Relaxed structures from a DFT study of these cases:
- (tert-butylimido)tris(dimethylamido)tantalum adsorbed on a full inhibitor layer of aniline (bound by aniline → C6H6N* + ½ H2; 1.9 per nm²) on bare Ru(0001)
- the reaction Ta(NtBu)(NMe2)3 → C10H26N4Ta* + H* (by C-H scission; Ta(NtBu)(NMe2)3 = (tert-butylimido)tris(dimethylamido)tantalum) at a full inhibitor layer of aniline (bound by aniline → C6H6N* + ½ H2; 1.9 per nm²) on bare Ru(0001)
- the reaction [C6H5N]H* + Ta(NtBu)(NMe2)3 → [C6H5N]Ta(NtBu)(NMe2)2* + HNMe2 (Ta(NtBu)(NMe2)3 = (tert-butylimido)tris(dimethylamido)tantalum) at a full inhibitor layer of aniline (bound by aniline → C6H6N* + ½ H2; 1.9 per nm²) on bare Ru(0001)
- the reaction Ta(NtBu)(NMe2)3 → Ta(NtBu)(NMe2)2* + NMe2* (Ta(NtBu)(NMe2)3 = (tert-butylimido)tris(dimethylamido)tantalum) at a full inhibitor layer of aniline (bound by aniline → C6H6N* + ½ H2; 1.9 per nm²) on bare Ru(0001)
- (tert-butylimido)tris(dimethylamido)tantalum adsorbed on a full inhibitor layer of aniline (bound by aniline → C6H6N* + ½ H2; 1.9 per nm²), less one molecule per cell, on bare Ru(0001)
- the reaction Ta(NtBu)(NMe2)3 → Ta(NtBu)(NMe2)2* + NMe2* (Ta(NtBu)(NMe2)3 = (tert-butylimido)tris(dimethylamido)tantalum) at a full inhibitor layer of aniline (bound by aniline → C6H6N* + ½ H2; 1.9 per nm²), less one molecule per cell, on bare Ru(0001)

They can include metastable forms and reference structures, such as a clean host or a free molecule. Learned potentials proposed many of the starting structures, and made any amorphous part.

A slab (C28H45N7Ru100Ta), relaxed in r2SCAN+rVV10 with the first 50 atoms held:
181
Lattice="13.485 0 0 -6.7425 11.6784 0 0 0 27.5" pbc="T T F"
Ru 0 1.557 6
Ru 2.697 1.557 6
Ru 5.394 1.557 6
Ru 8.091 1.557 6
Ru 10.788 1.557 6
Ru -1.349 3.893 6
Ru 1.348 3.893 6
Ru 4.045 3.893 6
Ru 6.742 3.893 6
Ru 9.439 3.893 6
Ru -2.697 6.229 6
Ru 0 6.229 6
Ru 2.697 6.229 6
Ru 5.394 6.229 6
Ru 8.091 6.229 6
Ru -4.046 8.564 6
Ru -1.349 8.564 6
Ru 1.348 8.564 6
Ru 4.045 8.564 6
Ru 6.742 8.564 6
Ru -5.394 10.9 6
Ru -2.697 10.9 6
Ru 0 10.9 6
Ru 2.697 10.9 6
Ru 5.394 10.9 6
Ru 1.348 0.779 8.126
Ru 4.045 0.779 8.126
Ru 6.742 0.779 8.126
Ru 9.439 0.779 8.126
Ru 12.136 0.779 8.126
Ru 0 3.114 8.126
Ru 2.697 3.114 8.126
Ru 5.394 3.114 8.126
Ru 8.091 3.114 8.126
Ru 10.788 3.114 8.126
Ru -1.349 5.45 8.126
Ru 1.348 5.45 8.126
Ru 4.045 5.45 8.126
Ru 6.742 5.45 8.126
Ru 9.439 5.45 8.126
Ru -2.697 7.786 8.126
Ru 0 7.786 8.126
Ru 2.697 7.786 8.126
Ru 5.394 7.786 8.126
Ru 8.091 7.786 8.126
Ru -4.046 10.121 8.126
Ru -1.349 10.121 8.126
Ru 1.348 10.121 8.126
Ru 4.045 10.121 8.126
Ru 6.742 10.121 8.126
Ru 2.69 1.563 10.237
Ru 8.098 1.553 10.25
Ru -1.352 3.891 10.225
Ru 1.348 3.902 10.246
Ru 4.053 3.893 10.249
Ru 6.743 3.881 10.246
Ru 9.438 3.899 10.247
Ru 5.396 6.227 10.224
Ru -1.346 8.557 10.242
Ru 4.039 8.567 10.247
Ru 6.746 8.564 10.249
Ru -2.694 10.902 10.227
Ru 5.398 1.547 10.261
Ru -0.006 1.552 10.252
Ru 10.798 1.556 10.257
Ru -2.707 6.232 10.26
Ru 0.006 6.218 10.266
Ru 2.697 6.233 10.262
Ru 8.082 6.233 10.275
Ru -4.044 8.563 10.265
Ru 1.351 8.565 10.256
Ru -5.389 10.902 10.257
Ru -0.003 10.907 10.265
Ru 2.698 10.91 10.259
Ru 5.397 10.902 10.261
Ru 12.15 0.733 12.311
Ru 1.347 0.775 12.291
Ru 4.026 0.83 12.323
Ru 9.444 0.76 12.29
Ru 0.035 3.08 12.32
Ru 2.702 3.12 12.266
Ru 5.411 3.112 12.294
Ru 8.111 3.086 12.272
Ru 4.048 5.437 12.323
Ru 6.776 5.395 12.341
Ru -1.359 5.486 12.32
Ru 9.445 5.452 12.293
Ru -2.682 7.779 12.292
Ru 0.033 7.804 12.279
Ru 2.658 7.834 12.303
Ru 5.39 7.814 12.301
Ru -4.049 10.125 12.32
Ru -1.318 10.086 12.338
Ru 1.391 10.102 12.29
Ru 4.033 10.158 12.307
Ru 6.723 10.155 12.289
Ru 6.775 0.796 12.363
Ru 10.769 3.105 12.351
Ru 1.362 5.468 12.36
Ru 8.102 7.789 12.355
C 5.428 0.034 14.449
C 2.933 0.056 14.417
C -1.119 2.492 14.417
C 0.088 3.263 14.449
C 0.012 4.713 14.437
C 5.585 4.757 14.425
C 4.292 6.847 14.421
C 6.784 6.941 14.441
C 5.504 7.622 14.428
C -2.622 9.588 14.45
N 6.59 0.747 14.497
C 4.177 0.771 14.459
C 11.074 3.113 14.5
C -2.477 4.539 14.463
C -1.289 5.351 14.471
N 1.179 5.413 14.502
C 4.31 5.421 14.476
C 6.811 5.496 14.491
N 7.92 7.696 14.496
C -3.861 10.303 14.478
C -1.354 10.262 14.491
H 2.025 0.601 14.687
H 12.42 1.44 14.699
H 5.631 3.697 14.692
H 0.981 6.387 14.74
H 3.367 7.353 14.702
H -2.646 8.532 14.725
H 7.366 0.137 14.759
H 3.432 4.905 14.848
H 10.071 5.01 14.761
H 8.704 7.103 14.773
H 5.487 8.619 14.844
H -4.747 9.795 14.844
H 4.006 10.503 14.751
H 4.205 1.772 14.876
H 10.257 2.547 14.93
H 0.996 2.833 14.863
H 7.697 5.011 14.888
H -1.342 6.351 14.894
H -0.488 9.745 14.894
H 6.39 10.837 15.031
H 8.183 2.451 15.842
C 3.88 10.527 15.856
C 6.247 10.838 16.131
H 2.901 10.961 16.06
H 3.881 9.483 16.206
H 6.44 9.813 16.483
N 4.922 11.309 16.48
H -6.462 11.489 16.55
H 8.934 3.844 16.668
C 8.18 3.056 16.753
H 7.196 3.523 16.838
H -0.278 4.321 17.003
H 7.515 0.428 17.178
H 1.334 2.504 17.414
H -1.988 4.064 17.408
C -0.966 3.881 17.738
N 9.796 1.653 17.913
N -0.73 2.458 17.879
Ta 11.433 0.965 17.961
C 8.469 2.196 17.99
C 7.451 1.052 18.07
H 6.432 1.442 18.139
C 0.654 2.186 18.218
H 0.824 1.118 18.389
H -0.805 4.407 18.691
H 7.651 0.432 18.946
H 6.598 10.713 18.928
H 0.955 2.711 19.136
C 8.36 3.076 19.243
H 9.101 3.877 19.203
H 7.365 3.522 19.319
N 4.865 11.658 19.682
C 5.97 10.728 19.825
H 5.61 9.701 19.979
H 8.544 2.485 20.141
H 9.928 0.673 20.712
H 6.613 10.99 20.676
C 4.006 11.649 20.846
H 3.582 10.649 21.019
H 11.303 0.252 21.752

A slab (C28H45N7Ru100Ta), relaxed in r2SCAN+rVV10 with the first 50 atoms held:
181
Lattice="13.485 0 0 -6.7425 11.6784 0 0 0 27.5" pbc="T T F"
Ru 0 1.557 6
Ru 2.697 1.557 6
Ru 5.394 1.557 6
Ru 8.091 1.557 6
Ru 10.788 1.557 6
Ru -1.349 3.893 6
Ru 1.348 3.893 6
Ru 4.045 3.893 6
Ru 6.742 3.893 6
Ru 9.439 3.893 6
Ru -2.697 6.229 6
Ru 0 6.229 6
Ru 2.697 6.229 6
Ru 5.394 6.229 6
Ru 8.091 6.229 6
Ru -4.046 8.564 6
Ru -1.349 8.564 6
Ru 1.348 8.564 6
Ru 4.045 8.564 6
Ru 6.742 8.564 6
Ru -5.394 10.9 6
Ru -2.697 10.9 6
Ru 0 10.9 6
Ru 2.697 10.9 6
Ru 5.394 10.9 6
Ru 1.348 0.779 8.126
Ru 4.045 0.779 8.126
Ru 6.742 0.779 8.126
Ru 9.439 0.779 8.126
Ru 12.136 0.779 8.126
Ru 0 3.114 8.126
Ru 2.697 3.114 8.126
Ru 5.394 3.114 8.126
Ru 8.091 3.114 8.126
Ru 10.788 3.114 8.126
Ru -1.349 5.45 8.126
Ru 1.348 5.45 8.126
Ru 4.045 5.45 8.126
Ru 6.742 5.45 8.126
Ru 9.439 5.45 8.126
Ru -2.697 7.786 8.126
Ru 0 7.786 8.126
Ru 2.697 7.786 8.126
Ru 5.394 7.786 8.126
Ru 8.091 7.786 8.126
Ru -4.046 10.121 8.126
Ru -1.349 10.121 8.126
Ru 1.348 10.121 8.126
Ru 4.045 10.121 8.126
Ru 6.742 10.121 8.126
Ru 2.69 1.562 10.238
Ru -1.351 3.892 10.225
Ru 1.348 3.902 10.248
Ru 6.744 3.881 10.247
Ru 9.439 3.899 10.249
Ru 5.397 6.228 10.224
Ru -1.345 8.557 10.242
Ru 4.04 8.567 10.248
Ru -2.693 10.901 10.227
Ru 5.399 1.548 10.262
Ru -0.005 1.552 10.253
Ru 8.098 1.553 10.251
Ru 10.798 1.556 10.256
Ru 4.053 3.893 10.25
Ru -2.706 6.231 10.259
Ru 0.007 6.218 10.266
Ru 2.699 6.233 10.262
Ru 8.084 6.233 10.275
Ru -4.043 8.564 10.265
Ru 1.352 8.566 10.257
Ru 6.746 8.564 10.25
Ru -5.388 10.902 10.257
Ru -0.002 10.907 10.265
Ru 2.7 10.911 10.259
Ru 5.399 10.901 10.26
Ru 12.151 0.733 12.311
Ru 1.348 0.777 12.293
Ru 4.028 0.832 12.323
Ru 9.446 0.76 12.292
Ru 0.037 3.081 12.316
Ru 2.704 3.121 12.268
Ru 5.412 3.113 12.295
Ru 8.112 3.087 12.274
Ru 10.772 3.104 12.348
Ru 4.051 5.438 12.32
Ru 6.778 5.398 12.338
Ru -1.357 5.489 12.319
Ru 9.447 5.453 12.296
Ru -2.68 7.78 12.292
Ru 0.036 7.805 12.281
Ru 2.662 7.836 12.305
Ru 5.391 7.817 12.304
Ru -4.047 10.128 12.319
Ru -1.316 10.086 12.337
Ru 1.394 10.103 12.291
Ru 4.035 10.158 12.306
Ru 6.725 10.157 12.289
Ru 6.777 0.797 12.363
Ru 1.365 5.467 12.36
Ru 8.106 7.79 12.355
C 5.431 0.03 14.448
C 2.936 0.059 14.417
C -1.144 2.502 14.421
C 0.071 3.262 14.447
C 0.007 4.712 14.434
C 5.57 4.775 14.427
C 4.299 6.878 14.418
C 6.792 6.946 14.442
C 5.519 7.64 14.432
C -2.626 9.588 14.449
N 6.594 0.739 14.496
C 4.182 0.771 14.457
C 11.056 3.134 14.499
C -2.483 4.561 14.453
C -1.288 5.363 14.467
N 1.179 5.403 14.499
C 4.303 5.449 14.475
C 6.805 5.5 14.488
N 7.933 7.691 14.496
C -3.862 10.307 14.478
C -1.355 10.257 14.489
H 2.03 0.607 14.689
H 12.386 1.451 14.71
H 5.606 3.715 14.695
H 0.99 6.377 14.742
H 3.379 7.394 14.697
H -2.654 8.532 14.724
H 7.369 0.127 14.757
H 3.419 4.944 14.846
H 10.069 5.041 14.75
H 8.713 7.092 14.767
H 5.512 8.639 14.846
H -4.749 9.801 14.843
H 4.013 10.532 14.809
H 4.214 1.772 14.876
H 10.232 2.578 14.929
H 0.974 2.824 14.862
H 7.686 5.006 14.883
H -1.332 6.363 14.89
H -0.491 9.738 14.893
H 6.399 10.884 15.072
H 8.174 2.431 15.838
C 3.901 10.548 15.914
H 2.916 10.963 16.134
C 6.263 10.886 16.172
H 3.926 9.504 16.262
H 6.465 9.863 16.524
N 4.936 11.347 16.53
H -6.448 11.543 16.586
C 8.149 3.046 16.742
H 8.887 3.849 16.655
H 7.154 3.494 16.811
H -0.375 4.421 16.987
H 7.535 0.406 17.2
H 1.283 2.641 17.373
H -2.073 4.121 17.41
C -1.044 3.965 17.729
N 9.779 1.688 17.931
N -0.771 2.549 17.868
Ta 11.427 1.028 17.987
C 8.442 2.208 17.992
C 7.445 1.047 18.079
H 6.418 1.418 18.123
C 0.623 2.313 18.19
H 0.821 1.25 18.367
H -0.886 4.496 18.679
H 7.642 0.447 18.969
H 6.625 10.833 18.99
H 0.926 2.853 19.098
C 8.308 3.101 19.232
H 9.029 3.919 19.186
H 7.302 3.524 19.298
N 11.629 0.096 19.735
C 6.023 10.888 19.903
H 8.501 2.527 20.139
H 5.698 9.864 20.132
H 9.927 0.763 20.745
H 6.683 11.221 20.717
C 10.786 0.116 20.91
H 3.678 10.787 21.153
H 11.334 0.484 21.789

A slab (C28H45N7Ru100Ta), relaxed in r2SCAN+rVV10 with the first 50 atoms held:
181
Lattice="13.485 0 0 -6.7425 11.6784 0 0 0 27.5" pbc="T T F"
Ru 0 1.557 6
Ru 2.697 1.557 6
Ru 5.394 1.557 6
Ru 8.091 1.557 6
Ru 10.788 1.557 6
Ru -1.349 3.893 6
Ru 1.348 3.893 6
Ru 4.045 3.893 6
Ru 6.742 3.893 6
Ru 9.439 3.893 6
Ru -2.697 6.229 6
Ru 0 6.229 6
Ru 2.697 6.229 6
Ru 5.394 6.229 6
Ru 8.091 6.229 6
Ru -4.046 8.564 6
Ru -1.349 8.564 6
Ru 1.348 8.564 6
Ru 4.045 8.564 6
Ru 6.742 8.564 6
Ru -5.394 10.9 6
Ru -2.697 10.9 6
Ru 0 10.9 6
Ru 2.697 10.9 6
Ru 5.394 10.9 6
Ru 1.348 0.779 8.126
Ru 4.045 0.779 8.126
Ru 6.742 0.779 8.126
Ru 9.439 0.779 8.126
Ru 12.136 0.779 8.126
Ru 0 3.114 8.126
Ru 2.697 3.114 8.126
Ru 5.394 3.114 8.126
Ru 8.091 3.114 8.126
Ru 10.788 3.114 8.126
Ru -1.349 5.45 8.126
Ru 1.348 5.45 8.126
Ru 4.045 5.45 8.126
Ru 6.742 5.45 8.126
Ru 9.439 5.45 8.126
Ru -2.697 7.786 8.126
Ru 0 7.786 8.126
Ru 2.697 7.786 8.126
Ru 5.394 7.786 8.126
Ru 8.091 7.786 8.126
Ru -4.046 10.121 8.126
Ru -1.349 10.121 8.126
Ru 1.348 10.121 8.126
Ru 4.045 10.121 8.126
Ru 6.742 10.121 8.126
Ru 2.686 1.561 10.243
Ru -1.344 3.893 10.233
Ru 4.051 3.89 10.243
Ru 6.745 3.88 10.243
Ru 9.436 3.895 10.247
Ru 5.397 6.222 10.22
Ru -1.347 8.556 10.239
Ru -2.694 10.902 10.226
Ru 2.702 10.893 10.247
Ru 5.387 10.907 10.244
Ru 5.393 1.547 10.265
Ru -0.013 1.559 10.266
Ru 8.086 1.554 10.253
Ru 10.805 1.557 10.256
Ru 1.339 3.9 10.255
Ru -2.705 6.232 10.26
Ru 0.001 6.217 10.261
Ru 2.696 6.232 10.26
Ru 8.088 6.229 10.275
Ru -4.045 8.561 10.263
Ru 1.35 8.565 10.255
Ru 4.035 8.565 10.25
Ru 6.743 8.555 10.251
Ru -5.382 10.91 10.252
Ru -0.003 10.909 10.264
Ru 1.356 0.791 12.291
Ru 4.02 0.832 12.334
Ru 9.404 0.782 12.261
Ru 0.033 3.094 12.346
Ru 2.701 3.121 12.267
Ru 5.406 3.118 12.294
Ru 8.106 3.09 12.27
Ru 10.772 3.105 12.317
Ru 4.043 5.437 12.32
Ru 6.78 5.391 12.346
Ru 9.459 5.445 12.3
Ru -1.363 5.514 12.345
Ru -2.69 7.796 12.291
Ru 0.032 7.811 12.272
Ru 2.66 7.835 12.301
Ru 5.389 7.79 12.286
Ru -4.045 10.126 12.323
Ru -1.31 10.091 12.329
Ru 1.383 10.086 12.285
Ru 6.764 10.13 12.261
Ru 12.11 0.693 12.36
Ru 6.768 0.796 12.37
Ru 1.366 5.483 12.354
Ru 8.095 7.783 12.362
Ru 4.072 10.159 12.363
N 4.752 11.223 14.111
C -2.497 4.775 14.33
C 2.939 0.06 14.422
C 5.623 4.669 14.398
C 0.031 4.893 14.44
C 4.242 6.698 14.406
C 6.738 6.901 14.437
C 5.427 7.525 14.405
C -2.648 9.573 14.427
H 6.605 10.156 14.388
C 5.434 0.003 14.456
H 9.645 0.538 14.473
N 6.609 0.695 14.521
C 4.194 0.759 14.467
C -1.118 2.691 14.495
C 11.067 3.319 14.526
C 0.096 3.439 14.466
C 4.32 5.28 14.468
H 10.027 5.279 14.536
C 6.82 5.458 14.487
C -1.261 5.551 14.498
N 1.206 5.571 14.519
N 7.846 7.702 14.508
C -1.368 10.231 14.478
C -3.876 10.306 14.478
H 2.042 0.62 14.698
H 10.169 2.741 14.722
H 5.708 3.611 14.66
H 1.019 6.564 14.68
H 3.306 7.17 14.703
H -2.691 8.514 14.692
H 7.363 0.05 14.76
H 12.427 1.669 14.831
H 3.468 4.725 14.844
H -1.306 6.58 14.838
H 8.643 7.138 14.806
H 4.236 1.756 14.893
H 0.995 3.016 14.904
H 7.723 5.008 14.889
H 5.346 8.493 14.87
H -0.513 9.698 14.886
H -4.757 9.806 14.862
C 5.864 10.767 14.938
C 10.458 0.026 15.018
H 6.411 11.613 15.383
H 3.258 10.867 15.564
H 10.857 0.733 15.762
H 5.516 10.138 15.77
H 7.272 2.966 16.081
H 8.646 1.062 16.712
Ta -2.455 4.349 16.705
H 0.455 4.879 16.921
H -1.851 8.108 16.871
C 7.189 3.276 17.125
H -0.727 6.755 17.075
H 7.037 4.356 17.17
H -4.249 7.746 17.209
N 9.6 3.529 17.336
N -2.773 6.241 17.258
H 1.078 3.323 17.446
C -1.673 7.176 17.426
H 6.309 2.783 17.547
H 8.646 6.122 17.6
C 0.361 4.116 17.697
C 9.472 6.816 17.747
C 8.618 1.346 17.765
N -0.989 3.581 17.785
C 8.447 2.864 17.889
H 7.774 0.832 18.23
H 9.539 1.011 18.246
H -0.4 1.697 18.522
H -1.543 7.443 18.484
H 0.669 4.559 18.653
C -1.061 2.534 18.787
H -3.945 7.061 18.817
H 11.406 2.162 18.871
C 8.329 3.263 19.365
H 8.21 4.344 19.457
H 7.464 2.776 19.822
H -0.739 2.907 19.768
H 9.225 2.969 19.914

A slab (C28H45N7Ru100Ta), relaxed in r2SCAN+rVV10 with the first 50 atoms held:
181
Lattice="13.485 0 0 -6.7425 11.6784 0 0 0 27.5" pbc="T T F"
Ru 0 1.557 6
Ru 2.697 1.557 6
Ru 5.394 1.557 6
Ru 8.091 1.557 6
Ru 10.788 1.557 6
Ru -1.349 3.893 6
Ru 1.348 3.893 6
Ru 4.045 3.893 6
Ru 6.742 3.893 6
Ru 9.439 3.893 6
Ru -2.697 6.229 6
Ru 0 6.229 6
Ru 2.697 6.229 6
Ru 5.394 6.229 6
Ru 8.091 6.229 6
Ru -4.046 8.564 6
Ru -1.349 8.564 6
Ru 1.348 8.564 6
Ru 4.045 8.564 6
Ru 6.742 8.564 6
Ru -5.394 10.9 6
Ru -2.697 10.9 6
Ru 0 10.9 6
Ru 2.697 10.9 6
Ru 5.394 10.9 6
Ru 1.348 0.779 8.126
Ru 4.045 0.779 8.126
Ru 6.742 0.779 8.126
Ru 9.439 0.779 8.126
Ru 12.136 0.779 8.126
Ru 0 3.114 8.126
Ru 2.697 3.114 8.126
Ru 5.394 3.114 8.126
Ru 8.091 3.114 8.126
Ru 10.788 3.114 8.126
Ru -1.349 5.45 8.126
Ru 1.348 5.45 8.126
Ru 4.045 5.45 8.126
Ru 6.742 5.45 8.126
Ru 9.439 5.45 8.126
Ru -2.697 7.786 8.126
Ru 0 7.786 8.126
Ru 2.697 7.786 8.126
Ru 5.394 7.786 8.126
Ru 8.091 7.786 8.126
Ru -4.046 10.121 8.126
Ru -1.349 10.121 8.126
Ru 1.348 10.121 8.126
Ru 4.045 10.121 8.126
Ru 6.742 10.121 8.126
Ru 2.685 1.562 10.247
Ru 10.805 1.557 10.243
Ru -1.351 3.891 10.229
Ru 1.346 3.903 10.248
Ru 4.055 3.893 10.244
Ru 6.747 3.883 10.247
Ru 0.016 6.225 10.241
Ru 5.4 6.224 10.222
Ru -1.348 8.559 10.238
Ru 4.037 8.563 10.248
Ru -2.695 10.903 10.225
Ru 2.701 10.892 10.248
Ru 5.388 10.904 10.248
Ru 5.393 1.549 10.263
Ru -0.014 1.56 10.266
Ru 8.088 1.558 10.258
Ru 9.444 3.886 10.251
Ru -2.7 6.235 10.251
Ru 2.7 6.234 10.261
Ru 8.092 6.229 10.285
Ru -4.048 8.561 10.265
Ru 1.354 8.571 10.255
Ru 6.745 8.556 10.254
Ru -5.385 10.913 10.256
Ru -0.002 10.911 10.263
Ru 1.348 0.796 12.297
Ru 4.017 0.833 12.328
Ru 9.414 0.784 12.262
Ru 0.015 3.124 12.317
Ru 2.698 3.124 12.267
Ru 5.405 3.12 12.297
Ru 8.113 3.098 12.274
Ru 4.044 5.441 12.322
Ru 9.477 5.442 12.305
Ru -1.344 5.515 12.283
Ru 1.351 5.473 12.348
Ru -2.689 7.788 12.285
Ru 0.04 7.807 12.267
Ru 2.66 7.836 12.304
Ru 5.388 7.791 12.288
Ru -4.05 10.127 12.324
Ru -1.314 10.091 12.322
Ru 1.379 10.089 12.284
Ru 6.762 10.132 12.264
Ru 12.097 0.694 12.355
Ru 6.762 0.796 12.364
Ru 10.783 3.126 12.354
Ru 6.775 5.391 12.351
Ru 8.092 7.788 12.368
Ru 4.066 10.156 12.359
N 4.677 11.237 14.108
C 5.41 0.004 14.442
C 2.915 0.06 14.423
H 9.573 0.61 14.409
C -0.141 3.415 14.438
C 5.63 4.663 14.409
C -0.117 4.867 14.431
H 9.933 5.458 14.429
C 4.237 6.686 14.412
C 6.731 6.902 14.441
C 5.418 7.52 14.408
C -2.672 9.572 14.423
H 6.539 10.226 14.449
N 6.583 0.698 14.499
C 4.17 0.758 14.461
C -1.423 2.761 14.459
C 10.821 3.456 14.529
C 4.323 5.268 14.473
N 1.108 5.477 14.47
C 6.824 5.459 14.493
C -1.368 5.596 14.456
N 7.833 7.71 14.508
C -1.391 10.231 14.466
C -3.898 10.307 14.481
H 2.019 0.621 14.7
H 12.078 1.717 14.725
H 5.722 3.606 14.681
H 0.988 6.465 14.702
H 3.299 7.154 14.707
H -2.715 8.516 14.701
H 7.339 0.067 14.766
H 3.472 4.705 14.841
C -2.649 4.912 14.834
H -1.269 6.641 14.763
H 8.632 7.162 14.83
H 4.213 1.757 14.883
H 0.702 2.923 14.915
H 9.975 2.898 14.921
H 7.733 5.019 14.894
H 5.337 8.49 14.871
H -0.535 9.7 14.873
H -4.784 9.806 14.852
C 10.338 0.038 14.969
C 5.766 10.809 14.98
H 3.081 10.873 15.448
H 6.268 11.674 15.44
H 10.71 0.709 15.758
H 5.401 10.171 15.798
H 7.622 2.979 15.918
H 8.587 1.849 16.87
C 7.764 2.567 16.918
H -1.867 8.898 16.892
Ta -2.726 5.164 17.017
H -0.833 7.474 17.013
H 6.704 5.127 17.096
H 6.853 2.025 17.184
H 0.86 4.031 17.161
H -4.244 8.71 17.16
H 0.188 5.646 17.316
N -2.886 7.114 17.379
C -1.708 7.966 17.448
H -0.571 2.08 17.5
N 9.251 4.38 17.517
N -1.191 4.083 17.668
C 0.15 4.638 17.738
H 8.536 7.194 17.751
C -4.074 7.839 17.807
C 8.077 3.666 17.938
H 11.253 2.315 18.083
C -1.218 2.71 18.129
C 6.893 4.635 18.051
H 5.987 4.102 18.351
H -1.465 8.233 18.485
H 0.507 4.692 18.775
H 7.105 5.401 18.8
H -3.965 8.202 18.838
H -0.855 2.625 19.163
H 9.174 2.328 19.251
C 8.344 3.035 19.31
H 7.459 2.5 19.664
H 8.601 3.807 20.037

A slab (C28H45N7Ru100Ta), relaxed in r2SCAN+rVV10 with the first 50 atoms held:
181
Lattice="13.485 0 0 -6.7425 11.6784 0 0 0 27.5" pbc="T T F"
Ru 0 1.557 6
Ru 2.697 1.557 6
Ru 5.394 1.557 6
Ru 8.091 1.557 6
Ru 10.788 1.557 6
Ru -1.349 3.893 6
Ru 1.348 3.893 6
Ru 4.045 3.893 6
Ru 6.742 3.893 6
Ru 9.439 3.893 6
Ru -2.697 6.229 6
Ru 0 6.229 6
Ru 2.697 6.229 6
Ru 5.394 6.229 6
Ru 8.091 6.229 6
Ru -4.046 8.564 6
Ru -1.349 8.564 6
Ru 1.348 8.564 6
Ru 4.045 8.564 6
Ru 6.742 8.564 6
Ru -5.394 10.9 6
Ru -2.697 10.9 6
Ru 0 10.9 6
Ru 2.697 10.9 6
Ru 5.394 10.9 6
Ru 1.348 0.779 8.126
Ru 4.045 0.779 8.126
Ru 6.742 0.779 8.126
Ru 9.439 0.779 8.126
Ru 12.136 0.779 8.126
Ru 0 3.114 8.126
Ru 2.697 3.114 8.126
Ru 5.394 3.114 8.126
Ru 8.091 3.114 8.126
Ru 10.788 3.114 8.126
Ru -1.349 5.45 8.126
Ru 1.348 5.45 8.126
Ru 4.045 5.45 8.126
Ru 6.742 5.45 8.126
Ru 9.439 5.45 8.126
Ru -2.697 7.786 8.126
Ru 0 7.786 8.126
Ru 2.697 7.786 8.126
Ru 5.394 7.786 8.126
Ru 8.091 7.786 8.126
Ru -4.046 10.121 8.126
Ru -1.349 10.121 8.126
Ru 1.348 10.121 8.126
Ru 4.045 10.121 8.126
Ru 6.742 10.121 8.126
Ru 0.001 1.555 10.238
Ru 2.687 1.562 10.239
Ru 8.09 1.561 10.234
Ru -1.351 3.896 10.222
Ru 1.349 3.909 10.242
Ru 4.053 3.891 10.243
Ru 6.739 3.881 10.239
Ru 9.438 3.905 10.235
Ru 5.396 6.231 10.226
Ru -1.348 8.556 10.24
Ru -2.695 10.897 10.225
Ru 5.394 1.548 10.254
Ru 10.798 1.555 10.255
Ru -2.705 6.233 10.261
Ru 0.004 6.216 10.266
Ru 2.696 6.235 10.266
Ru 8.083 6.235 10.271
Ru -4.045 8.563 10.266
Ru 1.353 8.569 10.255
Ru 4.042 8.584 10.251
Ru 6.742 8.565 10.259
Ru -5.385 10.904 10.252
Ru -0.005 10.906 10.265
Ru 2.707 10.907 10.256
Ru 5.385 10.901 10.269
Ru 1.357 0.777 12.28
Ru 4.03 0.826 12.313
Ru 6.769 0.795 12.345
Ru 9.413 0.804 12.285
Ru 12.171 0.792 12.305
Ru 0.036 3.078 12.325
Ru 2.706 3.122 12.262
Ru 5.407 3.121 12.292
Ru 8.126 3.078 12.257
Ru 10.779 3.129 12.348
Ru 4.051 5.44 12.329
Ru 6.787 5.375 12.34
Ru -1.352 5.488 12.326
Ru 9.451 5.453 12.283
Ru -2.68 7.777 12.296
Ru 0.032 7.802 12.278
Ru 2.651 7.828 12.294
Ru 5.398 7.787 12.301
Ru -4.055 10.122 12.322
Ru -1.317 10.082 12.34
Ru 1.373 10.096 12.283
Ru 6.728 10.142 12.301
Ru 1.37 5.475 12.362
Ru 8.099 7.772 12.358
Ru 4.019 10.12 12.499
H 10.78 0.093 13.278
H 6.472 10.782 14.277
C 2.92 0.011 14.411
C 5.416 0.017 14.428
C 4.158 0.742 14.446
C -1.019 2.489 14.393
C 0.17 3.286 14.447
C 5.715 4.521 14.392
C 0.061 4.734 14.448
C 4.316 6.542 14.432
C 6.813 6.759 14.431
C 5.5 7.374 14.4
C -2.607 9.556 14.438
N 6.571 0.744 14.464
C 11.155 3.082 14.488
C -2.426 4.503 14.484
C 4.406 5.127 14.471
C -1.256 5.343 14.483
C 6.906 5.322 14.487
N 1.214 5.453 14.507
N 7.906 7.583 14.49
C -1.347 10.245 14.486
C -3.857 10.257 14.476
H 7.356 0.153 14.744
H 2.01 0.549 14.689
H 12.544 1.44 14.672
H 5.821 3.463 14.658
H 0.997 6.425 14.733
H -2.619 8.5 14.717
C 3.822 10.116 14.737
H 1.091 2.873 14.849
H 3.561 4.559 14.844
H 10.117 4.951 14.794
H 3.384 6.996 14.759
H 8.723 7.038 14.767
H 4.175 1.739 14.874
H 10.351 2.487 14.909
H 7.819 4.866 14.856
H -1.328 6.339 14.912
H 5.44 8.331 14.885
H -4.731 9.736 14.852
H -0.477 9.743 14.9
H 2.834 10.543 14.926
H 3.781 9.062 15.021
C 6.171 10.574 15.353
N 4.775 10.854 15.534
H 6.501 9.554 15.577
H 8.006 2.334 15.685
H 6.79 11.265 15.942
H 8.979 3.487 16.636
C 8.145 2.781 16.672
H 7.088 0.21 16.901
H 7.237 3.336 16.923
H -0.4 3.571 17.094
Ta 11.197 0.174 17.274
H 1.177 1.648 17.316
N 9.614 0.977 17.39
H 11.359 3.288 17.374
N -0.92 1.592 17.607
C 8.423 1.707 17.732
C -1.126 3.024 17.711
C 7.238 0.74 17.84
H 6.259 9.671 17.885
H 0.567 0.147 18.034
C 0.428 1.232 18.007
H 6.318 1.281 18.077
H 7.424 0.007 18.627
H 5.185 8.501 18.649
H -1.002 3.368 18.748
C 5.58 9.523 18.73
N 4.508 10.503 18.73
H 0.659 1.611 19.012
H 9.485 3.079 19.038
C 8.636 2.395 19.089
H 7.748 2.962 19.377
H 6.178 9.581 19.651
H 3.173 9.282 19.813
C 3.599 10.295 19.838
H 2.783 11.013 19.794
H 8.841 1.654 19.864
H 4.114 10.409 20.802
